Relaxed structures: amorphous SiO2/HfO2 with an oxide layer of 75% W and 25% Ta

Each slab has the added oxide between SiO2 below and HfO2 above. Learned potentials melted, quenched and relaxed it. DFT then relaxed only its middle, for up to 12 steps.

A slab (Hf24O119Si24Ta2W6), relaxed in r2SCAN:
175
Lattice="10.5 0 0 0 10.5 0 0 0 31" pbc="T T F"
O 8.124 0.929 5.444
O 9.106 3.44 5.644
O 7.974 6.078 5.588
O 0.269 1.223 5.716
O 7.489 8.835 5.661
O 5.513 0.102 5.757
Si 9.298 1.867 6.082
Si 7.098 10.354 6.105
O 2.879 0.58 6.256
O 4.642 2.486 6.348
Si 7.268 7.373 6.341
Si 8.251 4.642 6.366
O 5.643 7.14 6.381
O 1.047 9.253 6.52
Si 1.318 0.357 6.636
Si 4.408 0.924 6.64
O 6.774 4.021 6.566
O 4.247 4.987 6.603
O 2.831 7.26 6.7
Si 5.257 3.793 7.035
Si 4.265 6.544 7.023
Si 1.547 7.996 7.427
O 7.22 0.104 7.717
O 9.171 1.807 7.702
O 0.276 7.023 7.709
O 9.016 5.047 7.755
O 8.074 7.434 7.775
O 4.71 0.629 8.23
O 1.049 0.831 8.173
Si 9.333 6.546 8.329
O 5.75 8.758 8.534
O 5.366 3.629 8.648
O 4.401 6.579 8.645
O 2.059 8.61 8.834
Si 6.03 10.327 8.771
Si 10.263 1.562 8.854
O 2.837 3.448 9.207
O 0.183 3.063 9.3
Si 5.132 7.685 9.543
Si 4.32 3.541 9.852
O 9.378 6.624 9.95
O 9.749 0.657 10.102
Si 1.491 3.501 10.112
O 6.408 0.079 10.318
Si 2.54 8.773 10.353
O 6.272 7.053 10.471
O 4.124 8.507 10.498
O 1.374 5 10.663
O 4.535 2.256 10.817
O 4.459 4.84 10.816
O 2.248 10.268 10.87
O 1.875 7.602 11.214
O 1.62 2.411 11.294
O 9.737 8.785 11.381
Si 9.438 7.183 11.484
Si 9.652 10.399 11.547
Si 1.579 6.133 11.799
Si 1.852 0.944 11.916
Si 6.638 10.403 11.928
Si 6.491 7.273 12.057
O 8.21 0.219 12.22
O 8.052 6.917 12.298
Si 4.505 2.033 12.427
Si 4.354 5.073 12.415
O 0.063 6.381 12.363
O 6.288 8.867 12.411
O 0.395 0.439 12.487
O 5.741 1.012 12.722
O 2.855 5.666 12.714
O 5.479 6.215 12.821
O 3.139 1.23 12.889
O 4.58 3.564 13.079
O 1.787 4.022 14.685
O 1.37 7.408 14.776
O 9.187 8.266 15.076
O 7.327 2.564 15.394
O 6.873 9.866 15.489
W 0.345 7.981 15.998
W 7.79 8.668 16.28
W 2 4.11 16.367
O 6.888 7.135 16.515
O 1.296 9.33 16.77
O 3.145 2.822 16.9
O 8.186 4.726 16.899
O 2.788 5.657 16.935
W 7.384 3.064 17.005
O 0.07 6.601 17.077
O 0.415 3.948 17.187
O 9.153 9.184 17.446
O 5.816 1.528 17.554
O 5.781 4.054 17.592
O 4.025 9.667 17.613
O 8.613 2.063 17.851
Hf 6.772 5.89 18.242
O 6.779 9.297 18.153
O 0.778 0.975 18.335
O 4.947 6.726 18.392
W 5.424 10.469 18.377
Hf 9.763 5.065 18.5
Hf 4.285 2.93 18.635
O 2.211 7.806 18.632
Hf 2.131 9.809 18.58
O 8.513 6.865 18.713
Ta 3.221 6.319 18.793
O 3.535 1.08 19.163
O 3.069 4.392 19.348
O 7.885 4.435 19.331
W 10.012 1.528 19.462
Hf 8.83 8.722 19.459
O 10.162 3.285 19.632
O 8.546 0.322 19.781
O 0.303 9.228 19.777
O 0.445 5.845 19.853
O 5.715 0.487 20.084
O 5.371 3.526 20.211
O 3.415 9.329 20.401
O 6.659 6.253 20.493
O 3.547 6.468 20.755
O 7.237 8.873 20.853
O 0.301 1.039 20.979
Hf 7.087 4.131 21.186
Hf 3.728 0.704 21.406
O 7.748 2.329 21.395
O 3.169 2.539 21.45
Hf 3.64 4.418 21.502
O 9.345 7.79 21.454
Hf 7.257 0.467 21.631
Hf 0.172 6.127 21.773
Hf 0.265 9.516 21.791
Ta 7.137 7.283 21.925
O 1.421 7.752 22.029
Hf 3.431 8.068 21.985
O 8.683 5.325 22.193
O 1.843 5.011 22.313
O 2.169 10.171 22.341
O 5.362 0.055 22.388
O 5.451 4.8 22.371
O 5.43 7.782 22.411
O 8.957 10.225 22.391
O 0.153 1.172 23.964
O 3.652 1.179 23.961
O 7.153 1.179 23.963
O 0.156 6.421 23.968
O 3.653 6.43 23.965
O 7.152 6.431 23.968
O 0.153 9.146 24.149
O 0.155 3.896 24.158
O 3.654 3.904 24.161
O 7.157 3.905 24.156
O 3.654 9.152 24.163
O 7.152 9.152 24.161
Hf 5.405 5.021 24.446
Hf 8.907 5.019 24.45
Hf 1.902 10.266 24.442
Hf 5.403 10.269 24.448
Hf 8.904 10.268 24.444
Hf 1.903 5.017 24.451
Hf 0.153 2.428 25.549
Hf 3.652 2.431 25.547
Hf 7.154 2.435 25.545
Hf 0.153 7.683 25.547
Hf 3.653 7.681 25.552
Hf 7.153 7.684 25.552
O 1.902 1.136 25.914
O 5.4 1.141 25.918
O 8.902 1.138 25.916
O 1.906 6.388 25.922
O 5.402 6.39 25.92
O 8.904 6.39 25.921
O 1.901 3.578 25.979
O 5.406 3.581 25.971
O 8.904 3.58 25.976
O 1.898 8.83 25.974
O 5.404 8.832 25.98
O 8.907 8.833 25.972

A slab (Hf24O119Si24Ta2W6), relaxed in r2SCAN:
175
Lattice="10.5 0 0 0 10.5 0 0 0 30" pbc="T T F"
O 7.371 4.934 5.041
O 4.651 5.591 5.013
O 2.756 3.813 5.249
O 6.246 7.569 5.228
O 1.428 1.684 5.288
O 9.384 2.866 5.283
Si 6.162 5.963 5.53
O 9.777 0.232 5.553
O 4.251 1.66 5.715
Si 3.29 5.213 5.832
O 2.093 6.323 5.844
Si 10.389 1.69 5.857
Si 2.782 2.344 5.937
O 6.855 2.518 5.893
Si 8.045 3.649 5.869
O 6.211 10.37 5.854
O 8.3 8.687 6.001
O 0.492 8.458 6.191
Si 6.706 8.83 6.174
Si 5.757 1.38 6.328
Si 9.676 9.382 6.436
Si 1.117 7.121 6.883
O 6.214 5.723 7.136
O 8.59 4.231 7.309
O 3.717 4.89 7.362
O 10.267 6.33 7.369
O 10.495 1.789 7.488
O 2.528 2.356 7.556
O 6.161 8.542 7.671
O 5.701 1.542 7.941
O 9.468 9.701 8.007
Si 9.78 4.975 8.135
O 0.676 4.146 8.173
Si 5.046 5.304 8.167
O 2.06 7.514 8.154
Si 1.121 2.605 8.33
O 3.929 9.158 8.771
Si 5.264 8.237 8.948
O 5.669 4.021 8.958
O 4.844 6.645 9.068
Si 2.49 8.622 9.23
O 1.37 9.79 9.172
Si 5.619 2.428 9.314
Si 10.274 9.628 9.366
O 9.204 5.202 9.666
O 1.133 2.238 9.88
O 9.9 8.216 10.081
O 4.235 2.347 10.187
O 6.053 8.748 10.211
O 9.78 0.323 10.316
O 6.795 1.901 10.35
O 2.592 7.994 10.702
Si 9.249 5.027 11.284
Si 0.987 2.772 11.39
Si 3.899 2.983 11.645
O 10.29 3.83 11.634
Si 9.345 8.008 11.591
O 2.365 3.555 11.72
O 7.76 8.002 11.706
Si 7.032 1.261 11.848
Si 6.235 8.729 11.848
Si 9.93 0.368 11.921
O 9.905 6.446 11.943
O 4.993 4.238 11.951
O 7.831 4.691 12.036
O 6.27 10.374 12.079
O 4.809 7.923 12.22
Si 3.196 8.197 12.201
O 0.694 1.394 12.298
O 8.569 1.088 12.356
O 10.029 9.296 12.421
O 2.993 9.709 12.702
O 3.942 1.857 12.755
O 6.58 2.431 12.902
O 2.232 7.234 13.098
W 6.342 4.23 13.264
O 6.607 8.553 13.715
Hf 2.971 0.64 14.012
O 6.615 5.957 14.012
Hf 0.727 6.501 14.107
O 9.078 7.286 14.153
O 4.948 3.919 14.449
O 10.21 4.734 14.69
O 2.321 5.194 14.829
W 7.444 7.526 14.847
O 7.574 3.666 14.892
O 2.728 2.53 15.09
O 1.561 10.278 15.136
O 4.482 0.225 15.302
W 3.432 4.093 15.626
O 0.723 7.474 15.713
W 8.893 4.412 15.845
O 8.171 9.113 15.811
O 8.821 1.322 15.941
O 8.246 5.99 16.209
O 6.204 7.658 16.345
O 4.651 5.425 16.379
O 3.227 7.829 16.549
Hf 1.505 9.044 16.594
W 8.449 0.003 16.939
O 4.701 2.421 16.885
W 4.764 0.699 17.035
O 6.521 0.211 17.173
Ta 4.69 7.083 17.27
O 10.159 9.766 17.34
O 9.532 3.789 17.425
O 2.749 4.107 17.391
O 3.119 10.271 17.433
O 8.626 0.705 18.781
O 4.355 5.857 18.885
O 4.678 8.321 18.943
O 1.391 8.537 18.919
O 4.648 0.676 19.049
O 8.521 5.739 19.107
O 1.252 5.81 19.075
Ta 2.859 4.583 19.218
O 1.267 0.496 19.268
Hf 10.048 4.562 19.348
O 8.332 8.6 19.269
O 1.37 3.369 19.544
Hf 10.057 9.632 19.456
Hf 3.035 9.858 19.499
O 6.646 2.849 20.181
O 3.848 3.358 20.191
O 9.675 2.959 20.517
Hf 8.389 7.066 20.511
Hf 8.116 1.641 20.561
Hf 4.627 7.056 20.569
Hf 1.317 7.183 20.623
Hf 1.058 1.797 20.684
Hf 5.024 1.824 20.652
O 10.186 8.272 20.939
O 3.025 8.377 20.939
O 2.99 5.769 21.04
O 6.482 6.46 21.006
O 9.965 0.476 21.11
O 3.011 0.729 21.103
O 10.129 5.748 21.112
O 6.541 0.465 21.185
O 1.275 1.74 22.771
O 4.769 1.738 22.765
O 8.278 1.742 22.763
O 1.275 6.989 22.767
O 4.772 6.989 22.767
O 8.276 6.992 22.765
O 1.273 4.467 22.961
O 4.77 4.468 22.956
O 8.272 4.47 22.957
O 1.275 9.715 22.959
O 4.771 9.718 22.963
O 8.275 9.721 22.959
Hf 6.523 0.335 23.25
Hf 3.023 0.336 23.256
Hf 10.026 0.338 23.252
Hf 3.022 5.587 23.252
Hf 6.522 5.587 23.25
Hf 10.022 5.586 23.25
Hf 4.771 3.001 24.346
Hf 8.272 3 24.345
Hf 1.273 8.251 24.35
Hf 8.274 8.253 24.347
Hf 1.272 3.002 24.352
Hf 4.773 8.25 24.351
O 3.024 1.713 24.725
O 6.524 1.712 24.716
O 10.023 1.712 24.722
O 3.022 6.962 24.722
O 6.524 6.962 24.719
O 10.023 6.963 24.719
O 3.023 4.154 24.778
O 6.52 4.151 24.772
O 10.02 4.153 24.776
O 3.021 9.403 24.783
O 6.523 9.403 24.776
O 10.023 9.405 24.776

A slab (Hf24O119Si24Ta2W6), relaxed in r2SCAN:
175
Lattice="10.5 0 0 0 10.5 0 0 0 31" pbc="T T F"
O 0.847 8.879 5.331
O 0.932 1.259 5.547
O 0.265 6.257 5.658
O 2.784 7.264 5.673
Si 1.23 7.497 6.101
Si 0.783 10.255 6.182
O 1.045 3.868 6.252
O 8.918 4.305 6.32
O 5.348 8.243 6.283
O 4.71 5.647 6.411
Si 4.135 7.156 6.53
Si 10.377 4.962 6.565
Si 1.398 2.364 6.676
O 9.794 10.191 6.778
O 8.168 1.87 6.902
O 2.973 2.084 6.977
O 4.761 0.127 7.068
O 6.418 3.913 7.098
O 2.071 10.156 7.2
Si 7.937 3.423 7.275
O 7.31 9.97 7.283
Si 5.804 9.42 7.352
Si 8.584 0.428 7.526
Si 3.33 0.616 7.607
Si 5.347 4.935 7.727
O 1.03 7.616 7.731
O 0.608 2.029 8.057
O 10.328 5.417 8.127
O 3.703 7.353 8.089
O 4.253 4.157 8.636
O 5.888 6.121 8.749
O 8.192 3.64 8.849
Si 0.256 6.779 8.896
O 5.713 8.797 8.855
O 9.165 0.664 9.047
Si 4.938 7.411 9.146
O 3.46 0.611 9.214
Si 10.45 1.557 9.473
O 9.527 7.468 9.719
Si 4.161 3.619 10.128
O 1.336 6.302 10.061
O 1.088 0.777 10.327
O 5.39 2.552 10.275
O 2.746 2.86 10.345
Si 2.636 1.234 10.447
O 9.972 2.756 10.443
Si 8.664 3.705 10.386
O 4.48 7.397 10.665
O 9.018 5.196 10.818
O 4.255 4.831 11.183
Si 9.126 6.763 11.162
O 7.552 3.232 11.471
Si 6.219 2.361 11.66
Si 1.287 6.116 11.682
Si 4.208 6.309 11.824
O 7.742 7.246 11.812
O 3.305 0.843 11.86
O 6.646 0.859 12.087
O 10.431 6.889 12.149
O 1.129 4.548 12.177
O 2.694 6.59 12.351
O 5.939 8.963 12.683
O 5.071 2.749 12.767
O 5.407 6.455 12.912
Si 6.627 7.531 12.964
Si 3.936 1.626 13.145
O 9.291 9.169 13.282
Si 6.132 10.423 13.315
W 1.29 3.578 13.767
O 2.74 2.392 13.9
O 4.75 0.494 13.956
O 10.343 2.717 14.115
O 7.385 7.685 14.408
O 7.151 10.358 14.584
W 8.641 9.058 14.836
O 1.5 4.719 15
O 9.883 0.059 15.359
O 2.784 9.577 15.457
O 9.752 7.929 15.798
O 7.06 4.915 16.335
O 6.288 1.938 16.45
O 8.784 2.496 16.522
W 10.091 1.314 16.633
O 1.194 2.122 16.616
O 4.99 9.569 16.766
O 7.886 9.794 16.858
W 6.357 0.201 16.983
O 1.11 6.427 16.971
W 2.952 9.371 17.133
Si 0.117 7.703 17.169
O 1.134 8.986 17.35
Ta 7.255 3.587 17.407
O 3.265 4.299 17.561
O 3.364 7.576 17.801
O 2.986 0.511 17.958
O 10.012 0.633 18.239
Ta 2.397 5.849 18.209
Hf 2.328 2.674 18.299
O 9.751 7.531 18.465
O 8.6 4.063 18.623
O 6.167 0.586 18.693
O 5.736 3.789 18.718
O 1.082 4.254 18.704
O 1.55 6.49 19.825
O 1.097 2.057 19.915
O 3.578 2.744 19.959
O 3.823 5.558 20.043
Hf 10.045 3.879 20.062
O 6.262 5.731 20.237
O 6.284 9.035 20.214
O 1.038 9.335 20.177
O 8.953 2.109 20.285
O 3.813 9.166 20.298
O 9.028 9.315 20.297
W 5.208 4.048 20.448
Hf 10.303 7.647 20.403
Hf 5.172 0.256 20.527
Hf 10.273 0.457 20.495
O 9.395 5.756 20.468
Hf 5.122 7.445 20.624
O 5.853 2.246 20.683
O 1.261 4.101 21.575
Hf 2.374 2.337 21.651
Hf 7.819 5.749 21.741
Hf 2.368 5.811 21.67
Hf 2.345 9.3 21.705
Hf 7.636 2.192 21.796
Hf 7.692 9.162 21.756
O 6.5 4.079 21.882
O 6.538 0.35 21.979
O 1.246 0.598 21.969
O 3.775 0.616 22.041
O 1.263 7.515 22.021
O 8.973 3.914 22.139
O 3.884 4.014 22.094
O 6.531 7.412 22.063
O 9.039 0.495 22.217
O 3.828 7.375 22.154
O 9.045 7.529 22.178
O 2.666 2.252 23.831
O 7.913 2.251 23.827
O 2.661 5.744 23.833
O 7.91 5.744 23.834
O 2.664 9.243 23.834
O 7.913 9.241 23.832
O 5.19 2.246 24.023
O 10.439 2.247 24.027
O 5.188 5.745 24.03
O 10.436 5.746 24.036
O 5.189 9.244 24.027
O 10.439 9.243 24.03
Hf 4.077 0.496 24.316
Hf 9.327 0.496 24.314
Hf 4.073 3.995 24.315
Hf 9.323 3.995 24.319
Hf 4.074 7.493 24.317
Hf 9.324 7.495 24.323
Hf 1.411 2.246 25.414
Hf 6.661 2.246 25.411
Hf 1.41 5.744 25.419
Hf 6.659 5.744 25.418
Hf 1.41 9.244 25.418
Hf 6.659 9.244 25.415
O 0.264 0.496 25.841
O 2.704 0.497 25.786
O 5.513 0.497 25.84
O 7.952 0.498 25.781
O 0.261 3.994 25.846
O 2.702 3.995 25.789
O 5.511 3.994 25.84
O 7.952 3.994 25.791
O 2.701 7.494 25.788
O 5.511 7.496 25.843
O 7.951 7.495 25.793
O 0.261 7.497 25.85
